Relaxed point defects in Ca5Ge2N6 (C2/c)

Each is one defect in a periodic cell, named by the atoms that it adds and removes. Nearby atoms may have rearranged, and its site needn't be the most stable one. Unless it was free, the lattice is the bulk crystal's, which may come from another functional.

One N vacancy (Ca30Ge12N35, charge +3), relaxed in r2SCAN+rVV10:
77
Lattice="10.1242 0 0.119 5.0621 8.9898 0.0595 -2.3422 0 12.7219" pbc="T T T"
Ca 5.727 4.473 0.153
Ca 10.837 7.432 0.169
N 7.717 0.307 0.919
N 2.692 3.28 0.907
N 7.675 6.306 0.938
Ge 7.666 2.289 1.056
Ge 7.702 8.256 1.06
Ge 12.778 5.257 1.185
N 9.296 2.795 1.728
N 4.266 5.805 1.734
N 9.345 8.788 1.681
N 6.214 2.846 2.057
N 11.256 5.786 2.099
N 6.263 8.867 2.088
Ca 6.11 0.555 2.791
Ca 11.159 3.501 2.789
Ca 6.113 6.576 2.835
Ca 9.385 0.686 3.047
Ca 4.518 3.799 3.242
Ca 9.522 6.731 3.273
Ca 2.985 0.699 3.432
Ca 7.917 3.53 3.714
Ca 12.958 6.526 3.81
N 2.846 2.805 4.544
N 7.839 5.812 4.531
N 12.841 8.821 4.538
N 9.794 2.529 4.841
N 4.705 5.788 4.806
N 9.703 8.789 4.782
Ge 1.308 2.549 5.41
Ge 6.339 5.262 5.455
Ge 11.331 8.241 5.451
N 6.349 3.296 5.625
N 11.262 6.282 5.654
Ca 4.676 1.528 6.429
Ca 8.167 1.405 6.455
Ca 3.399 4.416 6.516
Ca 8.504 7.315 6.485
Ca 9.587 4.511 6.616
Ca 4.57 7.383 6.594
N 1.453 2.807 7.262
N 6.501 5.726 7.319
N 11.512 8.688 7.311
Ge 6.534 3.756 7.482
Ge 11.587 6.724 7.49
Ge 1.513 0.935 7.559
N 3.093 0.216 7.91
N -0.049 0.217 8.123
N 3.092 6.227 8.067
N 8.149 3.22 8.156
N 5.013 3.169 8.38
N 10.072 6.158 8.427
Ca -0.224 2.432 9.244
Ca 10.039 8.443 9.238
Ca 4.933 5.395 9.261
Ca 8.385 5.267 9.74
Ca 3.344 8.241 9.675
Ca 3.417 2.332 9.819
Ca 1.657 5.414 9.993
Ca 6.73 2.459 10.082
Ca 6.758 8.375 10.076
N 6.65 0.177 10.848
N 1.523 3.144 10.781
N 6.615 6.157 10.878
N 3.532 0.172 11.07
N 3.492 6.187 11.13
N 8.556 3.222 11.244
Ge 5.14 0.715 11.786
Ge 0.069 3.74 11.781
Ge 5.108 6.72 11.805
N 5.038 2.687 11.916
N 5.085 8.697 11.909
N 10.229 5.699 12.04
Ca 2.007 1.557 12.703
Ca 1.967 7.48 12.68
Ca 8.441 1.418 12.838
Ca 7.074 4.58 12.819

One N vacancy (Ca30Ge12N35, charge -3), loosely relaxed in r2SCAN+rVV10:
77
Lattice="10.1242 0 0.119 5.0621 8.9898 0.0595 -2.3422 0 12.7219" pbc="T T T"
Ca 10.853 1.391 0.198
Ca 5.924 4.471 0.178
Ca 9.474 4.553 0.23
Ca 10.936 7.528 0.281
N 2.915 3.323 0.819
N 7.672 0.248 0.9
N 7.717 6.269 0.898
Ge 12.872 5.278 1.126
Ge 7.807 8.231 1.136
Ge 7.84 2.184 1.196
N 4.35 5.887 1.651
N 9.445 8.745 1.728
N 9.487 2.674 1.863
N 6.291 8.817 2.011
N 6.411 2.895 2.117
N 11.349 5.754 2.076
Ca 11.517 3.375 2.838
Ca 6.206 6.593 2.891
Ca 5.966 0.724 2.979
Ca 4.647 3.861 3.168
Ca 9.694 0.545 3.51
Ca 9.717 6.61 3.574
Ca 13.023 6.63 3.715
Ca 2.697 0.644 3.849
Ca 8.064 3.489 3.835
N 3.279 2.755 4.402
N 7.827 5.77 4.536
N 12.787 8.863 4.549
N 4.71 5.783 4.707
N 9.708 8.752 4.923
Ge 10.358 2.696 5.238
Ge 6.291 5.22 5.449
Ge 11.349 8.289 5.561
N 6.279 8.695 5.574
N 6.456 3.276 5.692
N 11.368 6.35 5.653
Ca 2.615 4.304 5.996
Ca 4.487 1.788 6.199
Ca 8.084 7.529 6.404
Ca 4.536 7.395 6.477
Ca 8.145 1.407 6.644
Ca 9.308 4.74 6.73
N 1.113 2.66 6.991
Ge 1.319 0.755 7.063
N 6.512 5.669 7.309
N 11.708 8.627 7.433
Ge 6.519 3.732 7.541
Ge 11.574 6.685 7.531
N 2.956 0.347 7.959
N 3.028 6.047 8.063
N -0.111 0.151 8.248
N 8.112 3.271 8.317
N 5.066 3.092 8.484
N 10.071 6.244 8.532
Ca -0.134 2.377 9.066
Ca 9.948 8.587 9.114
Ca 4.891 5.385 9.17
Ca 3.21 2.239 9.411
Ca 3.198 8.236 9.44
Ca 8.458 5.276 9.878
Ca 6.722 8.432 9.908
Ca 1.7 5.428 10.008
Ca 6.748 2.51 10.173
N 1.54 3.141 10.678
N 6.63 0.201 10.841
N 6.621 6.161 10.823
N 3.509 0.275 11.063
N 3.524 6.243 11.131
N 8.579 3.223 11.352
Ge 0.133 3.722 11.731
Ge 5.126 0.782 11.778
Ge 5.161 6.779 11.773
N 10.245 5.707 11.993
N 5.23 8.726 11.982
N 5.239 2.719 12.082
Ca 2.006 1.488 12.622
Ca 2.058 7.552 12.67

One N vacancy (Ca30Ge12N35, charge +1), loosely relaxed in r2SCAN+rVV10:
77
Lattice="10.1242 0 0.119 5.0621 8.9898 0.0595 -2.3422 0 12.7219" pbc="T T T"
Ca 10.822 1.404 0.146
Ca 5.798 4.446 0.129
Ca 10.832 7.463 0.176
N 2.729 3.32 0.882
N 7.732 6.273 0.913
N 7.721 0.287 0.957
Ge 12.801 5.305 1.128
Ge 7.732 8.234 1.089
Ge 7.735 2.24 1.16
N 4.29 5.815 1.689
N 9.346 8.776 1.749
N 9.351 2.725 1.911
N 6.232 8.785 2.014
N 6.263 2.865 2.103
N 11.294 5.838 2.073
Ca 11.259 3.567 2.762
Ca 6.143 6.503 2.818
Ca 6.071 0.582 2.85
Ca 9.523 0.584 3.209
Ca 4.425 3.731 3.171
Ca 9.546 6.727 3.296
Ca 2.809 0.588 3.669
Ca 7.927 3.489 3.763
Ca 12.983 6.559 3.765
N 2.64 2.863 4.416
N 7.829 5.765 4.489
N 12.852 8.846 4.577
N 4.693 5.691 4.758
N 9.718 8.769 4.844
Ge 0.991 2.352 5.22
Ge 6.325 5.189 5.43
N 1.094 0.353 5.459
Ge 11.351 8.247 5.493
N 6.451 3.232 5.653
N 11.392 6.286 5.676
Ca 3.038 4.453 6.295
Ca 8.221 7.462 6.426
Ca 4.652 1.554 6.477
Ca 4.642 7.459 6.456
Ca 8.258 1.313 6.635
Ca 9.632 4.57 6.723
N 1.207 2.778 7.114
Ge 1.4 0.832 7.293
N 6.545 5.702 7.271
N 11.564 8.722 7.356
Ge 6.573 3.742 7.497
Ge 11.604 6.766 7.532
N 3.035 0.329 7.991
N 3.098 6.215 8.056
N 8.177 3.224 8.204
N -0.061 0.176 8.278
N 5.067 3.145 8.411
N 10.099 6.193 8.47
Ca -0.133 2.399 9.19
Ca 4.938 5.421 9.174
Ca 9.975 8.475 9.236
Ca 3.327 2.262 9.611
Ca 3.325 8.229 9.622
Ca 8.444 5.262 9.8
Ca 1.707 5.424 9.997
Ca 6.753 8.431 9.999
Ca 6.759 2.457 10.102
N 1.575 3.156 10.785
N 6.648 6.164 10.848
N 6.642 0.175 10.864
N 3.529 0.258 11.122
N 3.53 6.202 11.136
N 8.584 3.213 11.272
Ge 5.157 0.756 11.82
Ge 0.103 3.741 11.758
Ge 5.155 6.739 11.782
N 5.169 8.709 11.944
N 5.233 2.724 12.038
N 10.227 5.716 11.991
Ca 1.979 1.516 12.688
Ca 2.032 7.523 12.692
Ca 7.029 4.521 12.809

One N vacancy (Ca30Ge12N35, charge -1), loosely relaxed in r2SCAN+rVV10:
77
Lattice="10.1242 0 0.119 5.0621 8.9898 0.0595 -2.3422 0 12.7219" pbc="T T T"
Ca 10.868 1.495 0.187
Ca 5.781 4.474 0.158
Ca 10.854 7.463 0.204
N 2.608 3.293 0.847
N 7.687 6.28 0.942
N 7.714 0.316 0.954
Ge 7.723 2.287 1.104
Ge 7.72 8.239 1.099
Ge 12.781 5.249 1.17
N 9.352 2.817 1.741
N 4.28 5.782 1.726
N 9.351 8.787 1.741
N 6.225 2.854 2.041
N 6.235 8.848 2.035
N 11.295 5.886 2.103
Ca 6.12 0.596 2.821
Ca 11.141 3.649 2.932
Ca 6.095 6.625 2.872
Ca 9.533 0.826 3.237
Ca 4.557 3.811 3.329
Ca 9.544 6.78 3.362
Ca 2.937 0.748 3.514
Ca 7.906 3.651 3.697
Ca 12.99 6.576 3.79
N 2.732 3.027 4.382
N 7.778 5.897 4.526
N 12.854 8.866 4.546
N 9.672 2.877 4.83
N 4.694 5.851 4.828
N 9.733 8.819 4.835
Ge 1.209 2.09 5.193
Ge 6.311 5.303 5.489
Ge 11.363 8.283 5.498
N 6.283 3.321 5.588
N 11.345 6.315 5.657
Ca 3.101 4.385 6.314
Ca 8.213 1.489 6.36
Ca 4.54 1.504 6.525
Ca 9.81 4.396 6.557
Ca 8.376 7.32 6.566
Ca 4.576 7.429 6.65
N 1.463 2.529 7.114
Ge 1.49 0.45 7.246
N 6.501 5.669 7.37
N 11.583 8.696 7.365
Ge 6.526 3.712 7.454
Ge 11.582 6.738 7.519
N 3.152 0.187 8.125
N 8.166 3.184 8.094
N 3.057 6.156 8.086
N -0.012 0.101 8.429
N 5.055 3.097 8.415
N 10.077 6.156 8.445
Ca -0.085 2.348 9.057
Ca 4.889 5.348 9.245
Ca 10.005 8.405 9.317
Ca 3.236 2.205 9.5
Ca 8.325 5.213 9.597
Ca 3.297 8.235 9.635
Ca 6.765 2.391 10.047
Ca 1.667 5.426 10.017
Ca 6.757 8.406 10.046
N 1.547 3.159 10.765
N 6.629 0.167 10.897
N 6.612 6.136 10.855
N 3.507 0.241 11.173
N 8.561 3.235 11.175
N 3.497 6.217 11.161
Ge 0.06 3.757 11.711
Ge 5.132 0.778 11.819
Ge 5.133 6.742 11.802
N 5.173 2.74 11.971
N 10.234 5.721 12.035
N 5.165 8.703 11.972
Ca 1.993 1.545 12.673
Ca 7.069 4.541 12.743
Ca 1.999 7.544 12.734

One N vacancy (Ca30Ge12N35, charge +2, atomic moments summing to 0.6 μB), loosely relaxed in r2SCAN+rVV10:
77
Lattice="10.1242 0 0.119 5.0621 8.9898 0.0595 -2.3422 0 12.7219" pbc="T T T"
Ca 5.77 4.444 0.099
Ca 10.806 7.45 0.178
N 2.802 3.351 0.899
N 7.718 6.27 0.909
N 7.76 0.304 0.984
Ge 12.798 5.332 1.122
Ge 7.727 8.228 1.071
Ge 7.706 2.264 1.153
N 4.277 5.863 1.691
N 9.338 8.772 1.747
N 9.313 2.746 1.938
N 6.233 8.795 1.997
N 6.22 2.864 2.078
N 11.278 5.822 2.062
Ca 11.26 3.537 2.701
Ca 6.14 6.515 2.814
Ca 6.045 0.594 2.862
Ca 9.396 0.519 3.001
Ca 4.385 3.759 3.082
Ca 9.55 6.72 3.307
Ca 2.812 0.558 3.621
Ca 7.861 3.507 3.733
Ca 12.969 6.549 3.774
N 2.624 2.886 4.363
N 7.821 5.775 4.485
N 12.857 8.845 4.581
N 4.683 5.66 4.758
N 9.713 8.792 4.843
Ge 1.143 2.269 5.279
Ge 6.325 5.184 5.431
N 1.172 0.347 5.497
Ge 11.344 8.255 5.488
N 6.514 3.225 5.68
N 11.36 6.294 5.669
Ca 3.069 4.491 6.297
Ca 4.649 7.46 6.448
Ca 8.246 7.464 6.433
Ca 4.691 1.546 6.52
Ca 8.204 1.327 6.636
Ca 9.614 4.59 6.748
N 1.196 2.778 7.112
N 6.539 5.719 7.261
Ge 1.398 0.809 7.36
N 11.539 8.732 7.356
Ge 6.588 3.766 7.516
Ge 11.595 6.776 7.524
N 3.047 0.353 8.024
N 3.098 6.226 8.03
N 8.187 3.246 8.235
N -0.07 0.161 8.288
N 5.071 3.161 8.415
N 10.098 6.2 8.471
Ca -0.154 2.38 9.229
Ca 4.949 5.439 9.163
Ca 9.988 8.47 9.262
Ca 3.321 8.217 9.62
Ca 3.374 2.264 9.68
Ca 8.479 5.271 9.856
Ca 1.715 5.399 9.968
Ca 6.759 8.428 10.037
Ca 6.756 2.486 10.117
N 1.58 3.143 10.788
N 6.669 0.195 10.886
N 6.654 6.156 10.859
N 3.55 0.237 11.149
N 3.529 6.188 11.113
N 8.597 3.202 11.305
Ge 5.175 0.746 11.84
Ge 0.12 3.734 11.777
Ge 5.149 6.723 11.777
N 5.156 8.696 11.928
N 5.215 2.722 12.035
N 10.236 5.714 11.978
Ca 1.987 1.518 12.705
Ca 2.042 7.495 12.656
Ca 8.447 1.352 12.801
Ca 7.023 4.531 12.825

One N vacancy (Ca30Ge12N35, charge -2, atomic moments summing to 0.5 μB), loosely relaxed in r2SCAN+rVV10:
77
Lattice="10.1242 0 0.119 5.0621 8.9898 0.0595 -2.3422 0 12.7219" pbc="T T T"
Ca 10.83 1.378 0.186
Ca 5.899 4.459 0.179
Ca 9.438 4.534 0.193
Ca 10.9 7.512 0.258
N 2.882 3.32 0.832
N 7.654 0.249 0.91
N 7.718 6.255 0.883
Ge 12.863 5.285 1.121
Ge 7.789 8.212 1.126
Ge 7.823 2.186 1.2
N 4.345 5.857 1.663
N 9.414 8.743 1.748
N 9.465 2.667 1.885
N 6.274 8.789 2.012
N 6.394 2.884 2.148
N 11.349 5.785 2.072
Ca 11.458 3.433 2.797
Ca 6.046 0.652 2.916
Ca 6.209 6.542 2.866
Ca 4.582 3.792 3.193
Ca 9.729 0.557 3.53
Ca 9.73 6.617 3.576
Ca 13.028 6.627 3.722
Ca 2.733 0.604 3.795
Ca 8.085 3.449 3.852
N 3.003 2.812 4.42
N 7.85 5.744 4.539
N 12.841 8.887 4.576
N 4.707 5.731 4.715
N 9.738 8.82 4.904
Ge 10.586 2.76 5.244
Ge 6.307 5.193 5.439
Ge 11.372 8.344 5.565
N 6.288 8.733 5.558
N 6.43 3.24 5.665
N 11.366 6.406 5.65
Ca 2.68 4.424 6.084
Ca 4.419 1.769 6.253
Ca 8.101 7.531 6.403
Ca 4.573 7.39 6.467
Ca 8.232 1.378 6.654
Ca 9.345 4.726 6.726
N 1.105 2.665 7.003
Ge 1.325 0.747 7.08
N 6.536 5.652 7.291
N 11.71 8.676 7.442
Ge 6.519 3.708 7.517
Ge 11.569 6.737 7.532
N 2.964 0.361 7.96
N 3.023 6.081 8.055
N -0.112 0.154 8.236
N 8.117 3.245 8.284
N 5.05 3.102 8.458
N 10.056 6.254 8.501
Ca -0.131 2.381 9.085
Ca 9.953 8.593 9.128
Ca 4.895 5.396 9.153
Ca 3.228 2.242 9.454
Ca 3.212 8.234 9.462
Ca 8.458 5.275 9.875
Ca 6.723 8.428 9.918
Ca 1.693 5.43 9.999
Ca 6.745 2.499 10.159
N 1.54 3.142 10.696
N 6.618 6.155 10.81
N 6.634 0.199 10.857
N 3.51 0.283 11.064
N 3.52 6.23 11.124
N 8.576 3.215 11.337
Ge 0.122 3.722 11.736
Ge 5.127 0.779 11.789
Ge 5.156 6.768 11.762
N 10.235 5.706 11.989
N 5.222 8.718 11.976
N 5.244 2.722 12.09
Ca 1.986 1.481 12.632
Ca 2.06 7.543 12.679

One Ca vacancy (Ca29Ge12N36, charge -2), loosely relaxed in r2SCAN+rVV10:
77
Lattice="10.1242 0 0.119 5.0621 8.9898 0.0595 -2.3422 0 12.7219" pbc="T T T"
Ca 5.574 4.427 0.08
Ca 10.712 7.368 0.128
Ca 4.717 7.986 0.154
N 2.849 3.483 0.917
N 7.739 0.349 0.992
N 7.824 6.282 0.996
Ge 7.653 2.319 1.062
Ge 12.81 5.439 1.085
Ge 7.665 8.265 1.095
N 4.297 6.003 1.617
N 9.175 2.952 1.833
N 9.283 8.822 1.755
N 6.122 2.845 1.989
N 11.326 5.889 2.119
N 6.214 8.72 2.135
Ca 11.158 3.538 2.747
Ca 6.05 0.578 2.799
Ca 6.127 6.494 2.845
Ca 4.321 3.761 3.043
Ca 9.443 0.799 3.069
Ca 9.455 6.682 3.162
Ca 2.833 0.54 3.653
Ca 7.855 3.533 3.721
Ca 13.016 6.642 3.725
N 2.687 2.828 4.365
N 12.821 8.887 4.506
N 7.802 5.789 4.557
N 9.716 2.729 4.804
N 4.674 5.729 4.755
N 9.714 8.702 4.828
Ge 1.219 2.216 5.326
Ge 6.279 5.19 5.458
Ge 11.362 8.225 5.462
N 1.31 0.259 5.591
N 6.31 3.242 5.665
N 11.493 6.271 5.682
Ca 3.114 4.482 6.275
Ca 8.246 1.444 6.38
Ca 8.217 7.466 6.393
Ca 4.638 1.511 6.53
Ca 9.692 4.52 6.505
Ca 4.669 7.482 6.566
N 1.447 2.732 7.171
N 6.449 5.687 7.314
N 11.543 8.722 7.312
Ge 1.497 0.787 7.421
Ge 6.562 3.714 7.509
Ge 11.639 6.769 7.536
N 3.108 0.249 8.096
N 8.222 3.221 8.083
N 3.128 6.254 8.111
N 0.011 0.176 8.372
N 10.127 6.15 8.433
N 5.12 3.07 8.481
Ca -0.077 2.47 9.141
Ca 4.907 5.33 9.248
Ca 9.977 8.397 9.247
Ca 8.411 5.216 9.673
Ca 3.409 2.251 9.789
Ca 3.428 8.243 9.789
Ca 6.845 2.277 10.1
Ca 1.639 5.541 10.107
Ca 6.757 8.372 10.056
N 6.543 0.014 10.807
N 1.594 3.211 10.847
N 6.656 6.089 10.845
N 8.621 3.229 11.09
N 3.48 0.183 11.2
N 3.565 6.142 11.179
Ge 5.14 0.663 11.839
Ge 0.035 3.709 11.786
N 5.148 2.658 11.897
Ge 5.201 6.63 11.853
N 5.166 8.574 11.936
N 10.04 5.682 11.971
Ca 1.845 1.509 12.708
Ca 7.112 4.349 12.667

One Ge vacancy (Ca30Ge11N36, charge -4), loosely relaxed in r2SCAN+rVV10:
77
Lattice="10.1242 0 0.119 5.0621 8.9898 0.0595 -2.3422 0 12.7219" pbc="T T T"
Ca 9.464 4.543 0.122
Ca 5.854 4.48 0.152
Ca 10.875 7.495 0.151
Ca 10.941 1.568 0.388
N 7.621 0.249 0.815
N 2.603 3.269 0.88
N 7.682 6.304 0.917
Ge 7.794 2.193 1.11
Ge 7.743 8.273 1.128
Ge 12.757 5.204 1.23
N 4.282 5.788 1.69
N 9.399 8.742 1.729
N 9.401 2.77 1.781
N 6.27 2.794 1.996
N 6.266 8.887 2.071
N 11.272 5.813 2.159
Ca 6.117 0.574 2.836
Ca 6.066 6.661 2.889
Ca 11.198 3.5 3.338
Ca 4.618 3.786 3.276
Ca 9.521 6.744 3.314
Ca 7.927 3.563 3.706
Ca 2.806 0.659 3.776
Ca 9.783 0.74 3.791
Ca 12.989 6.548 3.782
N 3.031 2.82 4.45
N 7.741 5.848 4.442
N 12.853 8.788 4.549
N 4.687 5.813 4.78
N 9.765 8.726 4.833
N 9.572 2.74 4.914
Ge 6.296 5.261 5.445
Ge 11.379 8.22 5.521
N 6.273 8.917 5.545
N 6.272 3.308 5.6
N 11.414 6.229 5.669
Ca 4.456 1.662 6.252
Ca 3.032 4.337 6.264
Ca 8.279 1.468 6.436
Ca 8.119 7.459 6.373
Ca 4.603 7.492 6.51
Ca 9.916 4.238 6.564
Ge 1.399 0.932 7.078
N 6.496 5.673 7.329
N 11.667 8.625 7.365
N 1.521 2.795 7.51
Ge 6.527 3.707 7.453
Ge 11.585 6.673 7.531
N 3.013 0.254 7.903
N 3.066 6.14 8.108
N -0.073 0.227 8.231
N 8.143 3.196 8.155
N 5.063 3.112 8.422
N 10.094 6.19 8.517
Ca 9.935 8.54 9.094
Ca -0.136 2.385 9.176
Ca 4.883 5.369 9.205
Ca 3.112 2.294 9.297
Ca 3.22 8.271 9.436
Ca 8.311 5.251 9.557
Ca 6.72 8.442 9.854
Ca 1.661 5.44 10.028
Ca 6.751 2.438 10.094
N 6.55 0.154 10.752
N 6.608 6.183 10.817
N 1.58 3.198 10.854
N 3.446 0.269 11.04
N 3.502 6.268 11.15
N 8.562 3.269 11.228
Ge 5.076 0.789 11.704
Ge 0.071 3.778 11.757
Ge 5.143 6.809 11.776
N 5.224 2.727 11.993
N 5.2 8.753 11.982
N 10.209 5.735 12.095
Ca 2.024 1.535 12.646
Ca 1.952 7.558 12.68

One Ge vacancy (Ca30Ge11N36, charge -3, atomic moments summing to 0.7 μB), loosely relaxed in r2SCAN+rVV10:
77
Lattice="10.1242 0 0.119 5.0621 8.9898 0.0595 -2.3422 0 12.7219" pbc="T T T"
Ca 5.847 4.473 0.137
Ca 9.441 4.54 0.114
Ca 10.862 7.498 0.154
Ca 10.924 1.549 0.363
N 7.615 0.261 0.832
N 2.595 3.281 0.891
N 7.697 6.301 0.905
Ge 7.79 2.199 1.126
Ge 7.744 8.265 1.121
Ge 12.761 5.228 1.215
N 4.287 5.788 1.684
N 9.385 8.757 1.74
N 9.398 2.753 1.823
N 6.293 2.824 2.042
N 6.258 8.855 2.06
N 11.282 5.829 2.16
Ca 6.107 0.58 2.837
Ca 6.101 6.604 2.862
Ca 11.236 3.523 3.193
Ca 4.568 3.775 3.241
Ca 9.535 6.757 3.32
Ca 9.791 0.678 3.723
Ca 7.941 3.503 3.738
Ca 2.796 0.661 3.766
Ca 13.001 6.561 3.782
N 2.954 2.845 4.429
N 7.781 5.79 4.446
N 12.862 8.821 4.559
N 4.702 5.777 4.766
N 9.758 8.749 4.84
N 9.677 2.744 4.919
Ge 6.31 5.225 5.433
Ge 11.378 8.246 5.519
N 6.246 8.952 5.539
N 6.333 3.27 5.604
N 11.412 6.261 5.668
Ca 2.996 4.354 6.248
Ca 4.468 1.657 6.284
Ca 8.107 7.468 6.372
Ca 8.312 1.394 6.541
Ca 4.629 7.455 6.512
Ca 9.88 4.335 6.624
Ge 1.391 0.931 7.091
N 6.503 5.659 7.312
N 11.663 8.651 7.37
N 1.469 2.803 7.478
Ge 6.537 3.696 7.458
Ge 11.591 6.702 7.533
N 3.009 0.267 7.902
N 3.066 6.138 8.097
N -0.091 0.227 8.218
N 8.156 3.197 8.161
N 5.059 3.101 8.409
N 10.088 6.201 8.496
Ca 9.93 8.548 9.114
Ca -0.141 2.378 9.2
Ca 4.886 5.364 9.199
Ca 3.1 2.303 9.295
Ca 3.223 8.262 9.46
Ca 8.323 5.256 9.585
Ca 6.717 8.443 9.859
Ca 1.655 5.45 10.028
Ca 6.743 2.439 10.097
N 6.555 0.161 10.772
N 6.607 6.182 10.811
N 1.574 3.204 10.857
N 3.447 0.28 11.04
N 3.503 6.264 11.146
N 8.554 3.263 11.238
Ge 5.075 0.794 11.717
Ge 0.063 3.78 11.763
Ge 5.143 6.807 11.77
N 5.229 2.734 12.012
N 5.202 8.754 11.976
N 10.2 5.74 12.083
Ca 2.004 1.526 12.632
Ca 1.955 7.56 12.682

One interstitial N atom (Ca30Ge12N37, charge +1, atomic moments summing to 1.3 μB), loosely relaxed in r2SCAN+rVV10:
79
Lattice="10.1242 0 0.119 5.0621 8.9898 0.0595 -2.3422 0 12.7219" pbc="T T T"
Ca 0.824 1.495 0.137
Ca 10.833 7.409 0.134
N 2.427 3.281 0.832
N 7.655 0.246 0.886
N 7.675 6.216 0.936
Ge 7.978 2.097 1.061
Ge 7.691 8.18 1.09
Ge 12.771 5.216 1.185
N 5.317 2.508 1.607
N 4.294 5.679 1.732
N 9.333 8.684 1.705
N 9.427 2.716 1.872
N 6.228 8.802 2.048
N 11.311 5.885 2.129
N 6.418 2.851 2.176
Ca 6.115 0.427 2.778
Ca 6.103 6.549 2.837
Ca 11.203 3.635 2.965
Ca 9.505 6.72 3.245
Ca 9.698 0.706 3.536
Ca 4.537 3.813 3.506
Ca 2.911 0.633 3.559
Ca 8.001 3.534 3.812
Ca 12.997 6.577 3.772
N 2.767 2.868 4.487
N 7.821 5.802 4.525
N 12.858 8.849 4.547
N 4.699 5.837 4.823
N 9.748 8.764 4.78
N 9.791 2.809 4.914
Ge 1.291 2.28 5.432
N 1.242 0.31 5.501
Ge 6.319 5.284 5.473
Ge 11.363 8.243 5.48
N 6.239 3.31 5.566
N 11.409 6.284 5.668
Ca 4.595 1.522 6.447
Ca 3.162 4.478 6.425
Ca 8.259 7.471 6.371
Ca 8.254 1.4 6.495
Ca 9.655 4.574 6.535
Ca 4.579 7.505 6.538
N 1.526 2.683 7.293
N 6.519 5.689 7.338
N 11.537 8.719 7.329
Ge 1.445 0.706 7.378
Ge 6.499 3.711 7.441
Ge 11.588 6.761 7.522
N 3.062 0.16 8.022
N 8.129 3.187 8.081
N 3.081 6.24 8.092
N -0.06 0.169 8.317
N 5.011 3.13 8.388
N 10.087 6.156 8.442
Ca -0.162 2.445 9.131
Ca 4.88 5.378 9.222
Ca 9.963 8.425 9.226
Ca 3.166 2.248 9.429
Ca 8.285 5.24 9.54
Ca 3.32 8.247 9.689
Ca 1.629 5.463 10.006
Ca 6.723 8.345 10.008
Ca 6.727 2.392 10.053
N 6.56 0.131 10.839
N 1.535 3.191 10.794
N 6.608 6.11 10.861
N 3.44 0.252 11.088
N 8.537 3.237 11.138
N 3.485 6.181 11.145
Ge 5.061 0.745 11.745
Ge 0.017 3.785 11.708
Ge 5.116 6.682 11.803
N 5.102 8.648 11.945
N 5.223 2.703 12.058
N 10.23 5.731 12.061
Ca 1.818 1.432 12.551
Ca 7.075 4.506 12.741
Ca 1.974 7.52 12.734
Ca 3.369 4.428 12.757

One interstitial N atom (Ca30Ge12N37, charge +3), loosely relaxed in r2SCAN+rVV10:
79
Lattice="10.1242 0 0.119 5.0621 8.9898 0.0595 -2.3422 0 12.7219" pbc="T T T"
Ca 10.842 1.569 0.262
N 7.795 0.168 0.771
N 2.475 3.365 0.848
Ge 7.685 2.017 1.076
N 8.134 6.672 1.073
Ge 7.79 8.533 1.129
Ge 12.817 5.298 1.229
N 4.556 0.399 1.514
N 4.39 5.681 1.744
N 9.115 2.797 1.859
N 1.321 0.048 2.086
N 4.759 1.582 2.141
N 5.944 2.215 2.156
N 11.383 6.037 2.163
Ca 11.581 8.78 2.727
Ca 11.083 3.644 2.901
Ca 6.142 6.67 2.886
Ca 9.447 6.575 3.254
Ca 4.539 3.742 3.403
Ca 9.748 0.705 3.64
Ca 2.979 0.801 3.708
Ca 2.892 6.334 3.827
Ca 7.84 3.37 3.851
N 2.682 3.042 4.459
N 7.816 5.7 4.509
N 9.812 8.633 4.636
N 12.977 8.68 4.612
N 4.761 5.808 4.849
N 9.725 2.823 4.9
N 1.256 0.391 5.446
Ge 1.253 2.392 5.422
Ge 6.342 5.236 5.504
Ge 11.386 8.16 5.466
N 6.212 3.272 5.633
N 11.404 6.216 5.727
Ca 8.273 7.453 6.334
Ca 8.286 1.368 6.55
Ca 4.737 1.456 6.456
Ca 3.236 4.431 6.486
Ca 9.609 4.586 6.531
Ca 4.581 7.5 6.506
Ge 1.452 0.746 7.311
N 1.511 2.719 7.291
N 11.506 8.702 7.288
N 6.595 5.676 7.375
Ge 6.502 3.703 7.481
Ge 11.595 6.729 7.543
N 3.078 0.184 7.931
N 8.111 3.142 8.138
N 3.1 6.269 8.15
N -0.043 0.194 8.272
N 4.996 3.158 8.411
N 10.093 6.152 8.479
Ca -0.158 2.473 9.141
Ca 9.97 8.442 9.16
Ca 3.129 2.289 9.296
Ca 4.895 5.403 9.294
Ca 8.259 5.242 9.5
Ca 3.336 8.287 9.631
Ca 6.768 8.295 9.836
Ca 6.708 2.405 10.046
Ca 1.63 5.58 10.017
N 6.58 0.163 10.761
N 1.52 3.328 10.76
N 6.652 6.168 10.938
N 3.46 0.158 10.989
N 8.485 3.303 11.214
N 3.598 6.287 11.287
Ge 5.062 0.684 11.68
Ge 10.106 3.875 11.848
Ge 5.226 6.861 11.911
N 5.27 8.846 11.988
N 4.942 2.662 12.069
N 10.318 5.798 12.094
Ca 1.947 1.53 12.182
Ca 3.12 4.401 12.612
Ca 8.404 7.265 12.634
Ca 6.853 4.442 12.722
Ca 1.952 7.525 12.688
